Relaxed structures from a DFT study of SiH3 adsorbed on bare Ge(100), with buckled dimers (p(2×2))

They can include metastable forms and reference structures, such as a clean host or a free molecule. Learned potentials proposed many of the starting structures, and made any amorphous part.

A slab (Ge56H19Si, net moment 1 μB), relaxed in r2SCAN+rVV10 with the first 32 atoms held:
76
Lattice="11.3135 0 0 0 11.3135 0 0 0 27" pbc="T T F"
H 3.683 0.842 5.007
H 9.322 0.855 5
H 4.815 1.974 5.007
H 10.459 1.992 5
H 0.855 3.665 5
H 6.498 3.683 5.007
H 1.992 4.802 5
H 7.63 4.815 5.007
H 3.665 6.511 5
H 9.34 6.498 5.007
H 4.802 7.649 5
H 10.472 7.63 5.007
H 0.842 9.34 5.007
H 6.511 9.322 5
H 1.974 10.472 5.007
H 7.649 10.459 5
Ge 2.828 0 5.938
Ge 8.485 0 5.938
Ge 0 2.828 5.938
Ge 5.657 2.828 5.938
Ge 2.828 5.657 5.938
Ge 8.485 5.657 5.938
Ge 0 8.485 5.938
Ge 5.657 8.485 5.938
Ge 1.414 1.414 7.353
Ge 7.071 1.414 7.353
Ge 4.243 4.243 7.353
Ge 9.899 4.243 7.353
Ge 1.414 7.071 7.353
Ge 7.071 7.071 7.353
Ge 4.243 9.899 7.353
Ge 9.899 9.899 7.353
Ge 11.307 0.006 8.762
Ge 8.521 2.792 8.757
Ge 2.79 2.868 8.76
Ge 0.012 5.648 8.758
Ge 5.644 5.67 8.762
Ge 2.874 8.439 8.761
Ge 8.446 8.524 8.76
Ge 5.665 11.302 8.758
Ge 4.227 1.43 10.083
Ge 7.087 4.226 10.083
Ge 9.883 7.086 10.083
Ge 1.439 9.874 10.086
Ge 9.914 1.4 10.251
Ge 1.404 4.271 10.257
Ge 4.261 7.053 10.273
Ge 7.042 9.91 10.257
Ge 2.825 0.004 11.472
Ge 5.62 2.865 11.457
Ge 8.448 5.692 11.456
Ge 11.309 8.488 11.473
Ge 0.01 2.824 11.699
Ge 2.832 5.65 11.735
Ge 5.664 8.482 11.735
Ge 8.491 11.304 11.699
Ge 7.029 1.503 13.006
Ge 9.812 4.287 13.006
Ge 1.562 1.453 13.062
Ge 4.25 4.107 13.057
Ge 7.208 7.065 13.055
Ge 1.456 7.234 13.067
Ge 9.86 9.751 13.063
Ge 4.081 9.859 13.066
Ge 0.686 10.628 13.843
Ge 4.889 0.702 13.853
Ge 10.613 6.426 13.854
Ge 6.101 5.214 14.244
Ge 7.887 3.428 14.281
Ge 3.248 2.433 14.662
Ge 8.881 8.065 14.663
Ge 2.377 8.939 14.677
Si 5.596 5.74 16.508
H 4.566 6.812 16.538
H 5.071 4.541 17.208
H 6.817 6.217 17.204

A slab (Ge56H19Si, net moment 1 μB), relaxed in r2SCAN+rVV10 with the first 32 atoms held:
76
Lattice="11.3135 0 0 0 11.3135 0 0 0 27" pbc="T T F"
H 3.683 0.842 5.007
H 9.322 0.855 5
H 4.815 1.974 5.007
H 10.459 1.992 5
H 0.855 3.665 5
H 6.498 3.683 5.007
H 1.992 4.802 5
H 7.63 4.815 5.007
H 3.665 6.511 5
H 9.34 6.498 5.007
H 4.802 7.649 5
H 10.472 7.63 5.007
H 0.842 9.34 5.007
H 6.511 9.322 5
H 1.974 10.472 5.007
H 7.649 10.459 5
Ge 2.828 0 5.938
Ge 8.485 0 5.938
Ge 0 2.828 5.938
Ge 5.657 2.828 5.938
Ge 2.828 5.657 5.938
Ge 8.485 5.657 5.938
Ge 0 8.485 5.938
Ge 5.657 8.485 5.938
Ge 1.414 1.414 7.353
Ge 7.071 1.414 7.353
Ge 4.243 4.243 7.353
Ge 9.899 4.243 7.353
Ge 1.414 7.071 7.353
Ge 7.071 7.071 7.353
Ge 4.243 9.899 7.353
Ge 9.899 9.899 7.353
Ge 11.307 0.006 8.763
Ge 8.521 2.792 8.757
Ge 2.79 2.868 8.76
Ge 0.012 5.648 8.758
Ge 5.644 5.67 8.762
Ge 2.875 8.439 8.761
Ge 8.446 8.523 8.76
Ge 5.666 11.301 8.758
Ge 4.228 1.431 10.083
Ge 7.087 4.226 10.083
Ge 9.883 7.085 10.083
Ge 1.44 9.874 10.086
Ge 9.914 1.4 10.251
Ge 1.404 4.271 10.257
Ge 4.261 7.053 10.273
Ge 7.042 9.91 10.257
Ge 2.826 0.004 11.472
Ge 5.621 2.866 11.457
Ge 8.448 5.693 11.457
Ge 11.309 8.487 11.472
Ge 0.01 2.824 11.699
Ge 2.831 5.65 11.736
Ge 5.664 8.482 11.736
Ge 8.49 11.304 11.699
Ge 7.028 1.502 13.007
Ge 9.812 4.286 13.006
Ge 1.562 1.453 13.062
Ge 4.249 4.107 13.057
Ge 7.206 7.064 13.056
Ge 1.455 7.234 13.067
Ge 9.861 9.751 13.062
Ge 4.08 9.859 13.066
Ge 0.687 10.627 13.842
Ge 4.888 0.703 13.853
Ge 10.611 6.427 13.853
Ge 6.1 5.214 14.245
Ge 7.885 3.429 14.28
Ge 3.248 2.434 14.663
Ge 8.88 8.066 14.662
Ge 2.377 8.937 14.678
Si 5.596 5.725 16.512
H 4.554 6.785 16.553
H 5.088 4.516 17.208
H 6.814 6.213 17.207
